Relaxed structures from a DFT study of dicobalt hexacarbonyl tert-butylacetylene adsorbed on Mo(110), with half a layer of O in threefold hollows (2×1)

They can include metastable forms and reference structures, such as a clean host or a free molecule. Learned potentials proposed many of the starting structures, and made any amorphous part.

A slab (C12Co2H10Mo104O19), relaxed in r2SCAN+rVV10 with the first 52 atoms held:
147
Lattice="13.7045 0 0 -5.4097 13.2607 0 0 0 32" pbc="T T F"
Mo 2.164 0.51 5
Mo 9.016 0.51 5
Mo -0.361 1.53 5
Mo 6.492 1.53 5
Mo 3.967 2.55 5
Mo 10.819 2.55 5
Mo 1.443 3.57 5
Mo 8.295 3.57 5
Mo -1.082 4.59 5
Mo 5.77 4.59 5
Mo 3.246 5.61 5
Mo 10.098 5.61 5
Mo 0.721 6.63 5
Mo 7.574 6.63 5
Mo -1.803 7.65 5
Mo 5.049 7.65 5
Mo 2.525 8.671 5
Mo 9.377 8.671 5
Mo 0 9.691 5
Mo 6.852 9.691 5
Mo -2.525 10.711 5
Mo 4.328 10.711 5
Mo 1.803 11.731 5
Mo 8.655 11.731 5
Mo -0.721 12.751 5
Mo 6.131 12.751 5
Mo 0 0 7.223
Mo 6.852 0 7.223
Mo 4.328 1.02 7.223
Mo 11.18 1.02 7.223
Mo 1.803 2.04 7.223
Mo 8.655 2.04 7.223
Mo -0.721 3.06 7.223
Mo 6.131 3.06 7.223
Mo 3.606 4.08 7.223
Mo 10.459 4.08 7.223
Mo 1.082 5.1 7.223
Mo 7.934 5.1 7.223
Mo -1.443 6.12 7.223
Mo 5.41 6.12 7.223
Mo 2.885 7.14 7.223
Mo 9.737 7.14 7.223
Mo 0.361 8.161 7.223
Mo 7.213 8.161 7.223
Mo -2.164 9.181 7.223
Mo 4.688 9.181 7.223
Mo 2.164 10.201 7.223
Mo 9.016 10.201 7.223
Mo -0.361 11.221 7.223
Mo 6.492 11.221 7.223
Mo -2.885 12.241 7.223
Mo 3.967 12.241 7.223
Mo 2.177 0.507 9.427
Mo -0.345 1.53 9.426
Mo 10.837 2.571 9.403
Mo 8.312 3.595 9.41
Mo 5.794 4.585 9.415
Mo 3.276 5.595 9.413
Mo 0.746 6.627 9.419
Mo 5.067 7.618 9.446
Mo -1.778 7.661 9.417
Mo 9.4 8.684 9.42
Mo 6.871 9.705 9.435
Mo 9.012 0.538 9.464
Mo 6.496 1.533 9.469
Mo 3.973 2.539 9.478
Mo 1.448 3.562 9.474
Mo -1.071 4.593 9.473
Mo 10.115 5.619 9.473
Mo 7.592 6.635 9.479
Mo 2.552 8.644 9.484
Mo 0.047 9.687 9.514
Mo -2.495 10.714 9.489
Mo 4.328 10.725 9.49
Mo 1.835 11.741 9.512
Mo 8.663 11.735 9.489
Mo -0.692 12.745 9.457
Mo 6.116 12.753 9.491
Mo 0.109 0.015 11.645
Mo 11.301 1.052 11.603
Mo 8.789 2.094 11.578
Mo 6.255 3.1 11.6
Mo 3.717 4.112 11.619
Mo 1.209 5.109 11.613
Mo -1.314 6.155 11.62
Mo 9.887 7.166 11.624
Mo 7.372 8.142 11.616
Mo 4.847 9.119 11.601
Mo -2.777 12.266 11.636
Mo 6.778 0.049 11.744
Mo 4.248 1.061 11.681
Mo 1.741 2.04 11.69
Mo -0.767 3.069 11.681
Mo 10.431 4.102 11.677
Mo 7.904 5.101 11.686
Mo 5.379 6.118 11.671
Mo 2.853 7.139 11.662
Mo 0.319 8.166 11.686
Mo -2.197 9.184 11.685
Mo 8.981 10.203 11.694
Mo 6.497 11.197 11.728
Mo -0.299 11.271 11.726
Mo 2.338 10.192 11.868
Mo 3.881 12.281 11.973
O 8.411 0.658 12.849
O 5.872 1.562 12.801
O 3.385 2.516 12.801
O 0.887 3.514 12.801
O -1.616 4.543 12.797
O 9.563 5.559 12.801
O 7.04 6.567 12.807
O 4.467 7.481 12.835
O -3.078 10.651 12.814
O 8.145 11.661 12.843
O 5.67 12.821 12.844
O 1.913 8.419 12.883
O -0.612 9.564 12.851
C 4.228 10.62 13.154
O 5.466 10.144 13.352
C 1.514 11.385 13.462
O 0.504 12.134 13.582
Co 2.976 11.044 14.459
H 3.891 8.463 14.793
O 0.061 7.904 15.188
C 3.101 12.639 15.194
C 3.531 9.344 15.301
H 6.452 10.79 15.479
C 0.78 8.71 15.558
O 8.607 0.4 15.696
H 5.678 12.349 15.763
C 3.857 10.288 16.166
Co 1.948 9.835 16.325
C 6.053 11.449 16.25
C 1.023 11.277 16.797
H 5.96 8.811 16.932
H 6.869 11.737 16.916
C 4.963 10.745 17.074
O 0.411 12.197 17.088
C 5.561 9.473 17.702
H 4.011 12.579 17.78
C 2.049 9.05 17.889
C 4.457 11.67 18.181
H 4.817 8.926 18.282
H 6.374 9.753 18.375
H 3.713 11.167 18.8
H 5.292 11.959 18.822
O 2.1 8.554 18.919

A slab (C12Co2H10Mo104O19), relaxed in r2SCAN+rVV10 with the first 52 atoms held:
147
Lattice="13.7045 0 0 -5.4097 13.2607 0 0 0 32" pbc="T T F"
Mo 2.164 0.51 5
Mo 9.016 0.51 5
Mo -0.361 1.53 5
Mo 6.492 1.53 5
Mo 3.967 2.55 5
Mo 10.819 2.55 5
Mo 1.443 3.57 5
Mo 8.295 3.57 5
Mo -1.082 4.59 5
Mo 5.77 4.59 5
Mo 3.246 5.61 5
Mo 10.098 5.61 5
Mo 0.721 6.63 5
Mo 7.574 6.63 5
Mo -1.803 7.65 5
Mo 5.049 7.65 5
Mo 2.525 8.671 5
Mo 9.377 8.671 5
Mo 0 9.691 5
Mo 6.852 9.691 5
Mo -2.525 10.711 5
Mo 4.328 10.711 5
Mo 1.803 11.731 5
Mo 8.655 11.731 5
Mo -0.721 12.751 5
Mo 6.131 12.751 5
Mo 0 0 7.223
Mo 6.852 0 7.223
Mo 4.328 1.02 7.223
Mo 11.18 1.02 7.223
Mo 1.803 2.04 7.223
Mo 8.655 2.04 7.223
Mo -0.721 3.06 7.223
Mo 6.131 3.06 7.223
Mo 3.606 4.08 7.223
Mo 10.459 4.08 7.223
Mo 1.082 5.1 7.223
Mo 7.934 5.1 7.223
Mo -1.443 6.12 7.223
Mo 5.41 6.12 7.223
Mo 2.885 7.14 7.223
Mo 9.737 7.14 7.223
Mo 0.361 8.161 7.223
Mo 7.213 8.161 7.223
Mo -2.164 9.181 7.223
Mo 4.688 9.181 7.223
Mo 2.164 10.201 7.223
Mo 9.016 10.201 7.223
Mo -0.361 11.221 7.223
Mo 6.492 11.221 7.223
Mo -2.885 12.241 7.223
Mo 3.967 12.241 7.223
Mo 2.173 0.523 9.404
Mo -0.339 1.564 9.403
Mo 10.846 2.555 9.414
Mo 8.323 3.545 9.413
Mo 5.793 4.581 9.418
Mo 3.272 5.622 9.419
Mo 0.75 6.649 9.42
Mo -1.794 7.663 9.443
Mo 1.817 11.723 9.429
Mo -0.708 12.751 9.421
Mo 9.019 0.505 9.478
Mo 6.493 1.518 9.472
Mo 3.97 2.547 9.47
Mo 1.459 3.583 9.469
Mo -1.062 4.603 9.474
Mo 10.116 5.581 9.46
Mo 7.593 6.582 9.47
Mo 5.107 7.655 9.521
Mo 2.551 8.672 9.48
Mo 9.368 8.685 9.505
Mo 0.008 9.691 9.488
Mo 6.903 9.702 9.543
Mo -2.533 10.712 9.459
Mo 4.372 10.72 9.457
Mo 8.65 11.752 9.491
Mo 6.141 12.78 9.452
Mo 0.129 0.052 11.608
Mo 11.311 1.081 11.575
Mo 8.76 2.062 11.622
Mo 6.231 3.047 11.607
Mo 3.74 4.096 11.613
Mo 1.22 5.141 11.623
Mo -1.256 6.102 11.615
Mo 9.868 7.103 11.639
Mo 2.315 10.21 11.635
Mo -0.268 11.232 11.633
Mo -2.788 12.234 11.57
Mo 4.269 1.008 11.673
Mo 1.773 2.063 11.669
Mo -0.74 3.073 11.682
Mo 10.437 4.088 11.673
Mo 7.925 5.022 11.664
Mo 5.351 6.085 11.69
Mo 2.87 7.163 11.685
Mo 0.325 8.171 11.698
Mo -2.171 9.148 11.709
Mo 4.757 9.27 11.697
Mo 3.874 12.316 11.681
Mo 1.361 13.251 11.693
Mo 6.44 11.456 11.753
Mo 7.437 7.881 11.905
Mo 8.77 10.186 12.119
O 8.403 0.498 12.807
O 5.916 1.458 12.802
O 3.42 2.481 12.791
O 0.919 3.532 12.797
O -1.605 4.532 12.803
O 9.526 5.425 12.841
O 4.479 7.555 12.826
O 1.97 8.614 12.822
O -0.523 9.642 12.83
O -3.079 10.733 12.772
O 5.438 12.856 12.846
O 6.923 6.216 12.943
O 8.057 11.97 12.964
C 6.899 9.505 13.068
C 9.335 8.538 13.296
O 5.762 10.168 13.294
O -3.133 8.094 13.41
Co 8.008 8.885 14.471
H 7.042 11.405 15.033
C 8.008 7.272 15.176
O -3.079 12.197 15.275
H 4.619 9.03 15.475
C 7.43 10.498 15.464
O 8.027 6.219 15.615
H 5.354 7.441 15.698
C -3.653 11.29 15.665
C 4.973 8.319 16.224
C 7.149 9.484 16.255
Co 9.057 9.996 16.397
C 10.133 8.601 16.628
O -2.841 7.732 16.765
H 4.124 8.01 16.837
C 6.047 8.95 17.123
H 5.042 10.886 17.138
H 6.972 7.054 17.685
C 5.444 10.165 17.852
C 9 10.567 18.056
C 6.544 7.938 18.154
H 4.633 9.83 18.502
H 6.189 10.665 18.472
H 5.709 7.615 18.778
H 7.3 8.382 18.804
O 8.979 10.918 19.145

A slab (C12Co2H10Mo104O19), relaxed in r2SCAN+rVV10 with the first 52 atoms held:
147
Lattice="13.7045 0 0 -5.4097 13.2607 0 0 0 32" pbc="T T F"
Mo 2.164 0.51 5
Mo 9.016 0.51 5
Mo -0.361 1.53 5
Mo 6.492 1.53 5
Mo 3.967 2.55 5
Mo 10.819 2.55 5
Mo 1.443 3.57 5
Mo 8.295 3.57 5
Mo -1.082 4.59 5
Mo 5.77 4.59 5
Mo 3.246 5.61 5
Mo 10.098 5.61 5
Mo 0.721 6.63 5
Mo 7.574 6.63 5
Mo -1.803 7.65 5
Mo 5.049 7.65 5
Mo 2.525 8.671 5
Mo 9.377 8.671 5
Mo 0 9.691 5
Mo 6.852 9.691 5
Mo -2.525 10.711 5
Mo 4.328 10.711 5
Mo 1.803 11.731 5
Mo 8.655 11.731 5
Mo -0.721 12.751 5
Mo 6.131 12.751 5
Mo 0 0 7.223
Mo 6.852 0 7.223
Mo 4.328 1.02 7.223
Mo 11.18 1.02 7.223
Mo 1.803 2.04 7.223
Mo 8.655 2.04 7.223
Mo -0.721 3.06 7.223
Mo 6.131 3.06 7.223
Mo 3.606 4.08 7.223
Mo 10.459 4.08 7.223
Mo 1.082 5.1 7.223
Mo 7.934 5.1 7.223
Mo -1.443 6.12 7.223
Mo 5.41 6.12 7.223
Mo 2.885 7.14 7.223
Mo 9.737 7.14 7.223
Mo 0.361 8.161 7.223
Mo 7.213 8.161 7.223
Mo -2.164 9.181 7.223
Mo 4.688 9.181 7.223
Mo 2.164 10.201 7.223
Mo 9.016 10.201 7.223
Mo -0.361 11.221 7.223
Mo 6.492 11.221 7.223
Mo -2.885 12.241 7.223
Mo 3.967 12.241 7.223
Mo 2.188 0.515 9.433
Mo -0.336 1.534 9.431
Mo 10.845 2.554 9.429
Mo 8.318 3.575 9.429
Mo 5.792 4.595 9.431
Mo 3.268 5.615 9.432
Mo 0.744 6.635 9.432
Mo -1.779 7.655 9.433
Mo 9.4 8.677 9.431
Mo 6.875 9.695 9.434
Mo 4.351 10.715 9.432
Mo 1.826 11.736 9.432
Mo -0.698 12.756 9.432
Mo 9.029 0.51 9.484
Mo 6.503 1.531 9.485
Mo 3.979 2.55 9.485
Mo 1.456 3.57 9.485
Mo -1.069 4.591 9.485
Mo 10.111 5.611 9.481
Mo 7.585 6.631 9.484
Mo 5.06 7.65 9.486
Mo 2.536 8.671 9.485
Mo 0.012 9.691 9.485
Mo -2.512 10.711 9.485
Mo 8.667 11.731 9.486
Mo 6.144 12.751 9.486
Mo 0.135 0.026 11.635
Mo 11.316 1.043 11.63
Mo 8.793 2.068 11.626
Mo 6.264 3.09 11.633
Mo 3.739 4.108 11.635
Mo 1.213 5.129 11.634
Mo -1.307 6.153 11.636
Mo 9.869 7.176 11.63
Mo 7.346 8.188 11.635
Mo 4.819 9.209 11.636
Mo 2.299 10.229 11.634
Mo -0.227 11.249 11.635
Mo -2.751 12.269 11.634
Mo 6.816 0.004 11.697
Mo 4.293 1.024 11.699
Mo 1.769 2.043 11.699
Mo -0.752 3.058 11.694
Mo 10.429 4.086 11.685
Mo 7.898 5.106 11.688
Mo 5.371 6.123 11.695
Mo 2.848 7.144 11.699
Mo 0.324 8.166 11.7
Mo -2.2 9.187 11.7
Mo 8.979 10.205 11.7
Mo 6.454 11.225 11.702
Mo 3.931 12.245 11.698
O 8.473 0.454 12.814
O 5.955 1.479 12.813
O 3.431 2.496 12.812
O 0.906 3.517 12.811
O -1.618 4.525 12.804
O 9.563 5.563 12.798
O 7.027 6.568 12.81
O 4.511 7.597 12.812
O 1.986 8.617 12.812
O -0.537 9.638 12.812
O -3.063 10.659 12.811
O 8.117 11.678 12.813
O 5.59 12.699 12.816
H 8.968 3.25 13.921
O 12.457 2.133 14.982
C 9.06 3.421 14.992
O 5.523 4.303 15.047
H 7.128 1.108 15.074
O -2.038 6.415 15.111
H 9.615 0.433 15.161
O 8.628 7.381 15.253
C 11.698 2.833 15.478
C 6.557 4.427 15.525
C 11.212 5.442 15.502
C 8.442 6.306 15.59
Co 10.514 3.931 16.149
C 9.534 0.434 16.25
C 7.121 1.106 16.165
C 8.891 2.802 16.17
Co 8.164 4.643 16.182
H 6.838 0.108 16.509
H 6.36 1.81 16.509
H 3.813 12.698 16.571
H 10.517 0.635 16.677
C 8.503 1.469 16.731
C 10.894 3.965 17.894
C 7.893 4.847 17.936
C 8.453 1.475 18.257
H 8.188 0.481 18.622
H 7.704 2.178 18.624
H 9.42 1.745 18.684
O 11.127 3.983 19.011
O 7.727 4.973 19.058

A slab (C12Co2H10Mo104O19), relaxed in r2SCAN+rVV10 with the first 52 atoms held:
147
Lattice="13.7045 0 0 -5.4097 13.2607 0 0 0 32" pbc="T T F"
Mo 2.164 0.51 5
Mo 9.016 0.51 5
Mo -0.361 1.53 5
Mo 6.492 1.53 5
Mo 3.967 2.55 5
Mo 10.819 2.55 5
Mo 1.443 3.57 5
Mo 8.295 3.57 5
Mo -1.082 4.59 5
Mo 5.77 4.59 5
Mo 3.246 5.61 5
Mo 10.098 5.61 5
Mo 0.721 6.63 5
Mo 7.574 6.63 5
Mo -1.803 7.65 5
Mo 5.049 7.65 5
Mo 2.525 8.671 5
Mo 9.377 8.671 5
Mo 0 9.691 5
Mo 6.852 9.691 5
Mo -2.525 10.711 5
Mo 4.328 10.711 5
Mo 1.803 11.731 5
Mo 8.655 11.731 5
Mo -0.721 12.751 5
Mo 6.131 12.751 5
Mo 0 0 7.223
Mo 6.852 0 7.223
Mo 4.328 1.02 7.223
Mo 11.18 1.02 7.223
Mo 1.803 2.04 7.223
Mo 8.655 2.04 7.223
Mo -0.721 3.06 7.223
Mo 6.131 3.06 7.223
Mo 3.606 4.08 7.223
Mo 10.459 4.08 7.223
Mo 1.082 5.1 7.223
Mo 7.934 5.1 7.223
Mo -1.443 6.12 7.223
Mo 5.41 6.12 7.223
Mo 2.885 7.14 7.223
Mo 9.737 7.14 7.223
Mo 0.361 8.161 7.223
Mo 7.213 8.161 7.223
Mo -2.164 9.181 7.223
Mo 4.688 9.181 7.223
Mo 2.164 10.201 7.223
Mo 9.016 10.201 7.223
Mo -0.361 11.221 7.223
Mo 6.492 11.221 7.223
Mo -2.885 12.241 7.223
Mo 3.967 12.241 7.223
Mo 2.185 0.521 9.418
Mo -0.338 1.543 9.419
Mo 10.847 2.555 9.421
Mo 8.322 3.568 9.423
Mo 5.796 4.585 9.416
Mo 3.259 5.613 9.417
Mo 0.74 6.637 9.426
Mo -1.797 7.649 9.441
Mo 4.364 10.713 9.445
Mo 1.826 11.729 9.428
Mo -0.696 12.756 9.424
Mo 9.03 0.508 9.479
Mo 6.506 1.525 9.48
Mo 3.979 2.551 9.475
Mo 1.452 3.574 9.479
Mo -1.074 4.595 9.482
Mo 10.108 5.606 9.486
Mo 7.593 6.629 9.491
Mo 5.073 7.649 9.496
Mo 2.548 8.67 9.484
Mo 9.391 8.682 9.459
Mo 0.005 9.69 9.483
Mo 6.872 9.691 9.482
Mo -2.521 10.71 9.472
Mo 8.66 11.744 9.475
Mo 6.145 12.762 9.467
Mo 0.138 0.017 11.609
Mo 11.323 1.038 11.609
Mo 8.79 2.059 11.624
Mo 6.261 3.073 11.617
Mo 3.737 4.103 11.618
Mo 1.211 5.13 11.626
Mo -1.304 6.149 11.633
Mo 2.319 10.216 11.628
Mo -0.226 11.254 11.632
Mo -2.746 12.284 11.601
Mo 4.292 1.029 11.686
Mo 1.77 2.054 11.685
Mo -0.755 3.065 11.691
Mo 10.423 4.085 11.684
Mo 7.906 5.077 11.665
Mo 5.364 6.112 11.657
Mo 2.856 7.14 11.681
Mo 9.826 7.22 11.725
Mo 0.338 8.16 11.693
Mo 7.387 8.169 11.712
Mo -2.176 9.184 11.681
Mo 4.769 9.236 11.719
Mo 6.479 11.224 11.736
Mo 3.93 12.27 11.681
Mo 1.398 13.257 11.696
Mo 8.995 10.193 11.77
O 8.462 0.46 12.808
O 5.952 1.473 12.806
O 3.429 2.495 12.803
O 0.904 3.519 12.805
O -1.623 4.537 12.803
O 9.548 5.501 12.812
O 6.975 6.462 12.801
O 4.498 7.537 12.817
O 1.987 8.606 12.818
O -0.519 9.636 12.802
O -2.977 10.69 12.777
O 8.112 11.759 12.843
O 5.551 12.734 12.817
O 5.76 9.94 13.439
Co 8.451 8.762 14.32
C 6.625 9.489 14.335
C 9.914 7.77 14.606
C 9.224 10.27 14.729
H 4.315 11.338 14.825
O -2.865 7.234 15.023
O -3.998 11.183 15.224
H 6.522 12.502 15.152
O 7.983 5.345 15.254
C 7.503 6.382 15.295
C 4.877 7.316 15.428
O 3.796 6.956 15.461
C 6.606 9.899 15.707
Co 6.566 7.826 15.753
H 3.847 9.971 15.85
C 4.317 10.958 15.846
C 7.81 9.249 16.132
C 6.423 12.273 16.215
C 5.735 10.908 16.422
H 3.705 11.626 16.456
H 7.416 12.285 16.669
H 5.821 13.057 16.68
H 8.355 9.425 17.053
C 6.547 7.454 17.47
C 5.662 10.592 17.916
H 5.092 9.679 18.099
H 6.653 10.476 18.36
H 5.16 11.409 18.437
O 6.56 7.187 18.58

The free adsorbate (C12Co2H10O6), relaxed in r2SCAN+rVV10:
30
C12Co2H10O6
C 2.495 0.485 -0.082
C 1.292 0.096 0.79
C 1.67 -1.12 1.649
C 0.918 1.267 1.697
C 0.156 -0.292 -0.11
C -0.226 -1.245 -0.975
Co -0.715 0.495 -1.687
C -1.013 2.169 -1.15
O -1.192 3.245 -0.811
C -1.954 0.144 -2.922
O -2.741 -0.092 -3.714
C 0.645 0.723 -2.763
O 1.522 0.853 -3.485
Co -1.734 -0.762 0.147
C -1.61 -1.951 1.424
O -1.554 -2.74 2.25
C -2.379 0.628 1.054
O -2.787 1.526 1.63
C -3.111 -1.482 -0.733
O -3.977 -1.966 -1.299
H 3.357 0.686 0.556
H 2.283 1.385 -0.66
H 2.758 -0.317 -0.773
H 1.918 -1.98 1.026
H 2.539 -0.878 2.263
H 0.855 -1.399 2.318
H 0.623 2.14 1.113
H 0.092 1.001 2.358
H 1.772 1.547 2.316
H 0.1 -2.167 -1.429

A slab (C12Co2H10Mo104O19), relaxed in rev-vdW-DF2 with the first 52 atoms held:
147
Lattice="13.7223 0 0 -5.4167 13.278 0 0 0 32.0416" pbc="T T F"
Mo 2.167 0.511 5.007
Mo 9.028 0.511 5.007
Mo -0.361 1.532 5.007
Mo 6.5 1.532 5.007
Mo 3.972 2.553 5.007
Mo 10.833 2.553 5.007
Mo 1.445 3.575 5.007
Mo 8.306 3.575 5.007
Mo -1.083 4.596 5.007
Mo 5.778 4.596 5.007
Mo 3.25 5.617 5.007
Mo 10.111 5.617 5.007
Mo 0.722 6.639 5.007
Mo 7.584 6.639 5.007
Mo -1.805 7.66 5.007
Mo 5.056 7.66 5.007
Mo 2.528 8.682 5.007
Mo 9.389 8.682 5.007
Mo 0 9.704 5.007
Mo 6.861 9.704 5.007
Mo -2.528 10.725 5.007
Mo 4.334 10.725 5.007
Mo 1.805 11.746 5.007
Mo 8.666 11.746 5.007
Mo -0.722 12.768 5.007
Mo 6.139 12.768 5.007
Mo 0 0 7.232
Mo 6.861 0 7.232
Mo 4.334 1.021 7.232
Mo 11.195 1.021 7.232
Mo 1.805 2.043 7.232
Mo 8.666 2.043 7.232
Mo -0.722 3.064 7.232
Mo 6.139 3.064 7.232
Mo 3.611 4.085 7.232
Mo 10.473 4.085 7.232
Mo 1.083 5.107 7.232
Mo 7.944 5.107 7.232
Mo -1.445 6.128 7.232
Mo 5.417 6.128 7.232
Mo 2.889 7.149 7.232
Mo 9.75 7.149 7.232
Mo 0.361 8.172 7.232
Mo 7.222 8.172 7.232
Mo -2.167 9.193 7.232
Mo 4.694 9.193 7.232
Mo 2.167 10.214 7.232
Mo 9.028 10.214 7.232
Mo -0.362 11.236 7.232
Mo 6.5 11.236 7.232
Mo -2.889 12.257 7.232
Mo 3.972 12.257 7.232
Mo 2.184 0.507 9.439
Mo -0.343 1.531 9.438
Mo 10.855 2.575 9.414
Mo 8.325 3.6 9.422
Mo 5.805 4.59 9.426
Mo 3.282 5.603 9.425
Mo 0.751 6.637 9.429
Mo -1.777 7.673 9.428
Mo 9.414 8.697 9.431
Mo 6.88 9.718 9.448
Mo 9.023 0.538 9.478
Mo 6.506 1.534 9.484
Mo 3.98 2.543 9.491
Mo 1.451 3.568 9.488
Mo -1.07 4.6 9.486
Mo 10.13 5.628 9.485
Mo 7.604 6.644 9.49
Mo 5.075 7.627 9.453
Mo 2.56 8.66 9.497
Mo 0.049 9.701 9.522
Mo -2.496 10.729 9.502
Mo 4.333 10.74 9.506
Mo 1.838 11.755 9.527
Mo 8.672 11.752 9.502
Mo -0.69 12.763 9.468
Mo 6.123 12.77 9.506
Mo 11.326 1.057 11.619
Mo 8.809 2.102 11.592
Mo 6.27 3.106 11.619
Mo 3.732 4.115 11.635
Mo 1.219 5.114 11.63
Mo -1.302 6.16 11.634
Mo 9.907 7.175 11.639
Mo 7.393 8.147 11.63
Mo 4.862 9.113 11.614
Mo 0.123 0.016 11.659
Mo 4.268 1.065 11.693
Mo 1.757 2.047 11.7
Mo -0.754 3.077 11.691
Mo 10.457 4.113 11.688
Mo 7.927 5.112 11.695
Mo 5.399 6.128 11.679
Mo 2.865 7.149 11.673
Mo 0.334 8.184 11.693
Mo -2.194 9.197 11.696
Mo 9 10.22 11.705
Mo 6.504 11.222 11.75
Mo -0.293 11.279 11.737
Mo -2.773 12.281 11.654
Mo 6.8 0.052 11.759
Mo 2.348 10.207 11.895
Mo 3.903 12.312 11.976
O 5.889 1.563 12.828
O 3.394 2.514 12.829
O 0.892 3.514 12.828
O -1.617 4.545 12.822
O 9.578 5.565 12.826
O 7.047 6.569 12.833
O -3.084 10.659 12.838
O 8.429 0.661 12.872
O 4.472 7.481 12.862
O 1.919 8.426 12.91
O -0.613 9.569 12.873
O 8.153 11.676 12.866
O 5.681 12.845 12.877
C 4.234 10.626 13.159
O 5.482 10.149 13.365
C 1.509 11.401 13.487
O 0.486 12.143 13.609
Co 2.989 11.073 14.481
H 3.893 8.471 14.836
C 3.118 12.679 15.23
O 0.049 7.893 15.275
C 3.537 9.369 15.336
H 6.482 10.783 15.505
C 0.774 8.714 15.624
O 8.634 0.425 15.745
H 5.726 12.364 15.8
C 3.871 10.316 16.204
C 6.091 11.448 16.286
Co 1.948 9.864 16.375
C 0.995 11.303 16.842
H 5.959 8.794 16.945
H 6.92 11.723 16.956
C 4.99 10.753 17.113
O 0.356 12.216 17.131
C 5.579 9.464 17.729
H 4.081 12.614 17.839
C 2.049 9.094 17.958
C 4.505 11.682 18.233
H 4.832 8.921 18.324
H 6.414 9.73 18.395
H 3.741 11.191 18.853
H 5.353 11.947 18.883
O 2.089 8.604 19

A slab (C12Co2H10Mo104O19), relaxed in vdW-DF2 with the first 52 atoms held:
147
Lattice="14.0718 0 0 -5.5546 13.6161 0 0 0 32.8576" pbc="T T F"
Mo 2.222 0.524 5.134
Mo 9.258 0.524 5.134
Mo -0.371 1.571 5.134
Mo 6.666 1.571 5.134
Mo 4.073 2.618 5.134
Mo 11.109 2.618 5.134
Mo 1.482 3.666 5.134
Mo 8.517 3.666 5.134
Mo -1.111 4.713 5.134
Mo 5.925 4.713 5.134
Mo 3.333 5.76 5.134
Mo 10.369 5.76 5.134
Mo 0.74 6.808 5.134
Mo 7.777 6.808 5.134
Mo -1.851 7.855 5.134
Mo 5.184 7.855 5.134
Mo 2.593 8.903 5.134
Mo 9.628 8.903 5.134
Mo 0 9.951 5.134
Mo 7.036 9.951 5.134
Mo -2.593 10.998 5.134
Mo 4.444 10.998 5.134
Mo 1.851 12.045 5.134
Mo 8.887 12.045 5.134
Mo -0.74 13.093 5.134
Mo 6.295 13.093 5.134
Mo 0 0 7.417
Mo 7.036 0 7.417
Mo 4.444 1.047 7.417
Mo 11.48 1.047 7.417
Mo 1.851 2.095 7.417
Mo 8.887 2.095 7.417
Mo -0.74 3.142 7.417
Mo 6.295 3.142 7.417
Mo 3.703 4.189 7.417
Mo 10.739 4.189 7.417
Mo 1.111 5.237 7.417
Mo 8.147 5.237 7.417
Mo -1.482 6.284 7.417
Mo 5.555 6.284 7.417
Mo 2.962 7.331 7.417
Mo 9.998 7.331 7.417
Mo 0.371 8.38 7.417
Mo 7.406 8.38 7.417
Mo -2.222 9.427 7.417
Mo 4.814 9.427 7.417
Mo 2.222 10.474 7.417
Mo 9.258 10.474 7.417
Mo -0.371 11.522 7.417
Mo 6.666 11.522 7.417
Mo -2.962 12.569 7.417
Mo 4.073 12.569 7.417
Mo 2.247 0.527 9.681
Mo 9.265 0.523 9.729
Mo -0.343 1.576 9.682
Mo 6.676 1.559 9.738
Mo 4.086 2.608 9.738
Mo 11.139 2.63 9.677
Mo 1.496 3.665 9.732
Mo 8.546 3.675 9.679
Mo -1.098 4.719 9.731
Mo 5.962 4.704 9.672
Mo 3.371 5.754 9.668
Mo 10.382 5.769 9.734
Mo 0.769 6.805 9.663
Mo 7.787 6.81 9.739
Mo 5.199 7.839 9.73
Mo -1.833 7.864 9.668
Mo 9.647 8.917 9.675
Mo 7.05 9.954 9.688
Mo -2.57 11 9.748
Mo 4.443 10.987 9.707
Mo 1.858 12.02 9.721
Mo 8.895 12.044 9.742
Mo -0.716 13.085 9.697
Mo 6.307 13.096 9.729
Mo 2.619 8.892 9.769
Mo 0.033 9.949 9.754
Mo 11.645 1.121 11.941
Mo 9.053 2.17 11.931
Mo 6.446 3.206 11.944
Mo 3.853 4.232 11.932
Mo 1.271 5.258 11.921
Mo -1.329 6.324 11.927
Mo 10.148 7.381 11.941
Mo 7.562 8.413 11.938
Mo 0.161 0.058 11.95
Mo 7.001 0.053 11.979
Mo 4.386 1.063 12.007
Mo 1.801 2.1 12.011
Mo -0.784 3.159 12.004
Mo 10.693 4.209 12.009
Mo 8.098 5.246 12.013
Mo 5.506 6.29 11.993
Mo 2.918 7.324 11.975
Mo 0.324 8.365 11.972
Mo -2.285 9.42 11.989
Mo 4.958 9.505 11.999
Mo 9.208 10.477 12.012
Mo -0.244 11.601 12.03
Mo 6.647 11.551 11.986
Mo -2.825 12.621 11.951
Mo 4.052 12.664 11.962
Mo 2.416 10.584 12.232
O 8.681 0.54 13.12
O 6.096 1.549 13.119
O 3.512 2.583 13.128
O 0.922 3.62 13.132
O -1.665 4.674 13.128
O 9.811 5.725 13.132
O 7.219 6.775 13.128
O 4.591 7.705 13.142
O -0.61 9.8 13.105
O -3.152 10.957 13.129
O 8.334 12.01 13.131
O 5.743 13.079 13.113
O 1.946 8.658 13.175
C 3.86 10.685 13.972
O 5.044 10.329 14.108
O -0.041 12.13 14.482
C 1.031 11.629 14.598
Co 2.604 11.144 15.334
H 3.137 8.37 15.528
O -0.848 8.365 15.733
C 3.209 12.797 15.869
C 2.895 9.263 16.081
O 9.153 0.205 16.219
C -0.032 9.003 16.234
H 6.076 10.033 16.433
H 5.646 11.734 16.646
C 3.364 10.124 16.967
Co 1.326 9.877 17.152
C 5.787 10.786 17.168
C 0.666 11.45 17.835
H 5.059 8.225 17.921
C 4.508 10.354 17.944
H 6.607 10.909 17.879
O 0.265 12.448 18.247
H 3.94 12.389 18.547
C 1.295 8.858 18.651
C 4.805 8.996 18.651
C 4.155 11.423 19.006
H 3.954 8.652 19.239
H 5.654 9.121 19.328
O 1.237 8.221 19.61
H 3.284 11.122 19.592
H 4.995 11.556 19.69
